Relaxed crystal structures

Cr2TeSe (P4/mmm), relaxed in r2SCAN:
{"group": "P4/mmm", "cell": {"a": 3.93, "c": 5.553}, "sites": [["Cr", "1a", 0, 0, 0], ["Cr", "1d", 0.5, 0.5, 0.5], ["Se", "1b", 0, 0, 0.5], ["Te", "1c", 0.5, 0.5, 0]]}
